Relaxed surfaces of RhAsTe (P213)

Miller indices refer to the conventional cell with roughly a = 6.2 Å. A slab's termination, or an adsorbate's site, needn't be the most stable one. Unless it was free, the lattice is the bulk crystal's, which may come from another functional.

A (100) slab (8 As, 8 Rh and 8 Te atoms), relaxed in r2SCAN+rVV10:
24
Lattice="6.1816 0 0 0 6.1816 0 0 0 25.1268" pbc="T T F"
Te 2.319 2.25 7.132
As 0.868 5.272 7.315
Rh 6.16 3.175 8.028
Rh 2.981 6.114 8.143
Te 5.435 0.737 8.596
As 3.844 3.825 8.66
As 2.338 0.813 10.265
Te 0.763 3.899 10.283
Rh 3.168 3.054 10.945
Rh 0.062 0.111 11.076
As 5.429 2.373 11.768
Te 3.85 5.466 11.764
Te 2.332 2.375 13.363
As 0.753 5.464 13.358
Rh 6.119 3.202 14.051
Rh 3.014 6.145 14.182
Te 5.418 0.808 14.844
As 3.844 3.904 14.862
As 2.338 0.734 16.467
Te 0.747 3.828 16.53
Rh 3.2 3.023 16.983
Rh 0.021 0.084 17.099
As 5.314 2.181 17.811
Te 3.863 5.341 17.995

A (201) slab (16 As, 16 Rh and 16 Te atoms), relaxed in r2SCAN+rVV10:
48
Lattice="6.1816 0 0 0 13.8226 0 0 0 24.7487" pbc="T T F"
As 3.285 1.773 7.273
As 2.209 11.969 7.456
Rh 3.035 4.027 7.805
Te 2.261 6.549 7.781
Te 3.871 9.945 7.826
Rh 0.065 11.017 7.9
Te 5.542 4.459 8.292
Te 0.779 1.132 8.367
Rh 3.213 13.768 8.837
Rh 6.112 6.997 8.99
As 5.485 12.785 9.263
As 0.814 9.269 9.373
As 3.815 7.219 9.883
As 2.404 3.789 10.035
Rh 0.137 2.812 10.329
Rh 3.048 9.558 10.369
Te 3.926 1.732 10.638
Te 2.405 12.086 10.704
Te 0.75 6.541 11.339
Te 5.44 10.015 11.329
Rh 3.163 5.503 11.594
Rh 6.174 12.539 11.645
As 0.822 1.058 12
As 5.432 4.512 11.972
As 3.913 12.765 12.748
As 2.341 9.311 12.776
Rh 3.083 1.283 13.103
Rh 0.072 8.32 13.155
Te 2.349 3.808 13.42
Te 3.84 7.281 13.409
Te 5.496 1.737 14.045
Te 0.835 12.091 14.111
Rh 6.139 4.264 14.38
Rh 3.227 11.01 14.419
As 5.495 10.034 14.714
As 0.724 6.603 14.866
As 3.904 4.554 15.375
As 2.394 1.037 15.486
Rh 3.021 6.826 15.759
Rh 0.122 0.055 15.912
Te 3.869 12.69 16.382
Te 2.451 9.363 16.456
Rh 3.156 2.805 16.848
Te 0.78 3.878 16.923
Rh 6.126 9.796 16.943
Te 5.352 7.274 16.967
As 5.3 1.854 17.293
As 0.194 12.05 17.476

A (110) slab (12 As, 12 Rh and 12 Te atoms), relaxed in r2SCAN+rVV10:
36
Lattice="6.1816 0 0 0 8.7422 0 0 0 27.4972" pbc="T T F"
As 3.256 8.683 7.331
Te 0.766 7.793 8.095
As 5.308 5.437 8.349
Rh 3.265 6.589 8.4
Rh 2.977 1.955 8.504
Te 5.502 2.185 9.056
Te 2.304 4.348 9.354
Rh 6.09 4.497 10.432
Rh 0.148 0.048 10.524
Te 3.961 7.689 10.524
As 2.412 1.05 10.585
As 3.855 4.353 11.515
As 0.815 6.578 11.535
As 5.491 1.132 12.631
Rh 3.217 2.188 12.597
Te 0.8 3.262 12.623
Rh 3.078 6.45 12.658
Te 5.488 6.565 13.685
Te 2.398 8.734 13.812
Rh 6.168 0.107 14.839
Te 3.891 3.295 14.874
Rh 0.126 4.369 14.901
As 2.4 5.424 14.866
As 0.764 2.203 15.982
As 3.906 8.721 15.962
As 5.503 5.507 16.912
Rh 3.239 6.509 16.974
Te 0.87 7.61 16.974
Rh 2.999 2.059 17.065
Te 5.395 2.208 18.144
Te 2.412 4.371 18.442
Rh 6.067 4.602 18.993
As 2.218 1.12 19.148
Rh 0.174 8.71 19.098
Te 3.857 7.506 19.402
As 0.165 6.616 20.166

A (210) slab (32 As, 32 Rh and 32 Te atoms), relaxed in r2SCAN+rVV10 with the first 44 atoms held:
96
Lattice="12.3633 0 0 0 13.8226 0 0 0 25.4571" pbc="T T F"
As 3.848 1.044 10.98
As 10.03 1.044 10.98
Te 3.845 4.517 11.009
Te 10.027 4.517 11.009
Te 5.427 7.956 10.976
Te 11.609 7.956 10.976
As 5.424 11.424 11.008
As 11.606 11.424 11.008
Rh 3.157 12.47 11.258
Rh 9.339 12.47 11.258
Rh 0.066 5.499 11.435
Rh 6.248 5.499 11.435
As 0.757 3.103 11.713
As 6.939 3.103 11.713
As 2.334 6.545 11.685
As 8.515 6.545 11.685
Te 2.336 10.013 11.716
Te 8.518 10.013 11.716
Te 0.754 13.452 11.684
Te 6.936 13.452 11.684
Rh 3.025 2.676 12.699
Rh 9.206 2.676 12.699
Rh 6.116 9.764 12.758
Rh 12.297 9.764 12.758
Te 5.427 2.427 13.741
Te 11.609 2.427 13.741
As 3.848 9.337 13.744
As 10.03 9.337 13.744
As 5.424 5.895 13.772
As 11.606 5.895 13.772
Te 3.845 12.81 13.773
Te 10.027 12.81 13.773
Rh 3.157 6.941 14.022
Rh 9.339 6.941 14.022
Rh 0.066 13.793 14.199
Rh 6.248 13.793 14.199
As 2.334 1.016 14.449
As 8.515 1.016 14.449
Te 0.754 7.923 14.448
Te 6.936 7.923 14.448
Te 2.336 4.484 14.481
Te 8.518 4.484 14.481
As 0.757 11.397 14.477
As 6.939 11.397 14.477
Rh 6.286 6.952 7.561
Rh 2.592 13.6 7.553
Te 12.231 13.555 7.849
Te 3.877 10.013 8.045
Te 5.281 13.497 7.953
As 8.991 6.581 8.087
Te 10.04 10.084 8.121
As 5.213 3.035 8.244
As 3.971 6.578 8.21
As 11.478 3.137 8.359
Rh 9.306 4.174 8.638
Rh 3.186 4.294 8.608
Rh 6.183 11.082 8.741
Te 0.658 5.263 8.825
Rh 0.072 11.02 8.785
Te 8.49 1.615 8.863
Te 2.282 1.793 8.993
Te 6.865 4.97 8.98
As 6.948 8.723 9.002
As 0.851 8.751 9.048
As 2.321 11.892 9.078
As 8.429 11.973 9.052
Rh 3.063 8.179 9.884
Rh 9.138 8.206 9.914
Rh 6.066 1.469 9.957
Rh 12.306 1.508 10.019
Rh 12.236 4.251 15.539
Rh 9.208 10.949 15.457
Rh 2.98 10.953 15.475
Rh 6.144 4.245 15.569
As 5.344 0.486 16.389
As 11.593 0.584 16.378
As 3.938 3.632 16.425
As 10.045 3.768 16.448
Te 9.933 7.451 16.497
Te 11.573 10.698 16.481
Te 3.756 7.176 16.633
Te 5.377 10.771 16.587
Rh 3.114 1.34 16.685
Rh 9.329 1.437 16.698
Rh 0.048 8.233 16.845
Rh 6.247 8.184 16.814
As 2.226 9.28 17.114
As 7.02 5.874 17.232
As 8.259 9.444 17.165
Te 6.943 2.353 17.38
Te 0.812 2.466 17.36
As 12.076 5.857 17.373
Te 2.165 12.749 17.514
Te 9.12 12.75 17.591
Rh 9.32 5.488 17.906
Rh 11.853 12.708 17.913
